Relaxed structures from a DFT study of the reaction H2* → 2 H* on Ir(111) precovered with 5.8 CO per nm²

They can include metastable forms and reference structures, such as a clean host or a free molecule. Learned potentials proposed many of the starting structures, and made any amorphous part.

A slab (C6Ir96O6), relaxed in rev-vdW-DF2 with the first 64 atoms held:
108
Lattice="10.9144 0 0 -5.4572 9.4522 0 0 0 27.5" pbc="T T F"
Ir 1.364 0.788 6
Ir 4.093 0.788 6
Ir 6.822 0.788 6
Ir 9.55 0.788 6
Ir 0 3.151 6
Ir 2.729 3.151 6
Ir 5.457 3.151 6
Ir 8.186 3.151 6
Ir -1.364 5.514 6
Ir 1.364 5.514 6
Ir 4.093 5.514 6
Ir 6.822 5.514 6
Ir -2.729 7.877 6
Ir 0 7.877 6
Ir 2.729 7.877 6
Ir 5.457 7.877 6
Ir 0 0 8.228
Ir 2.729 0 8.228
Ir 5.457 0 8.228
Ir 8.186 0 8.228
Ir -1.364 2.363 8.228
Ir 1.364 2.363 8.228
Ir 4.093 2.363 8.228
Ir 6.822 2.363 8.228
Ir -2.729 4.726 8.228
Ir 0 4.726 8.228
Ir 2.729 4.726 8.228
Ir 5.457 4.726 8.228
Ir -4.093 7.089 8.228
Ir -1.364 7.089 8.228
Ir 1.364 7.089 8.228
Ir 4.093 7.089 8.228
Ir 0 1.575 10.456
Ir 2.729 1.575 10.456
Ir 5.457 1.575 10.456
Ir 8.186 1.575 10.456
Ir -1.364 3.938 10.456
Ir 1.364 3.938 10.456
Ir 4.093 3.938 10.456
Ir 6.822 3.938 10.456
Ir -2.729 6.301 10.456
Ir 0 6.301 10.456
Ir 2.729 6.301 10.456
Ir 5.457 6.301 10.456
Ir -4.093 8.665 10.456
Ir -1.364 8.665 10.456
Ir 1.364 8.665 10.456
Ir 4.093 8.665 10.456
Ir 1.364 0.788 12.684
Ir 4.093 0.788 12.684
Ir 6.822 0.788 12.684
Ir 9.55 0.788 12.684
Ir 0 3.151 12.684
Ir 2.729 3.151 12.684
Ir 5.457 3.151 12.684
Ir 8.186 3.151 12.684
Ir -1.364 5.514 12.684
Ir 1.364 5.514 12.684
Ir 4.093 5.514 12.684
Ir 6.822 5.514 12.684
Ir -2.729 7.877 12.684
Ir 0 7.877 12.684
Ir 2.729 7.877 12.684
Ir 5.457 7.877 12.684
Ir 2.74 0.011 14.898
Ir 5.456 0.016 14.901
Ir 8.199 0 14.896
Ir -1.363 2.37 14.897
Ir 1.38 2.359 14.895
Ir 6.815 2.362 14.902
Ir -2.72 4.727 14.923
Ir -0.01 4.71 14.905
Ir 2.742 4.71 14.898
Ir 5.459 4.713 14.905
Ir -4.084 7.081 14.896
Ir -1.377 7.08 14.903
Ir 1.362 7.084 14.892
Ir 4.104 7.096 14.896
Ir 5.454 9.445 14.896
Ir 4.098 2.361 14.966
Ir 0.003 1.56 17.039
Ir 8.207 1.571 17.045
Ir 2.714 6.309 17.044
Ir 5.468 6.304 17.048
Ir -4.088 8.657 17.041
Ir 6.834 3.934 17.059
Ir 1.368 3.953 17.059
Ir 0.029 6.306 17.058
Ir -1.34 8.644 17.052
Ir 1.371 8.628 17.053
Ir 5.511 1.543 17.299
Ir 2.701 1.551 17.292
Ir -1.336 3.913 17.301
Ir 4.099 3.979 17.288
Ir -2.728 6.322 17.304
Ir 4.099 8.654 17.313
C 2.51 1.429 19.127
C 5.72 1.432 19.131
C -1.256 3.744 19.137
C 4.116 4.204 19.123
C -2.834 6.464 19.141
C 4.114 8.661 19.157
O 2.395 1.355 20.274
O 5.85 1.367 20.278
O -1.205 3.627 20.286
O 4.131 4.337 20.271
O -2.909 6.556 20.29
O 4.128 8.665 20.312
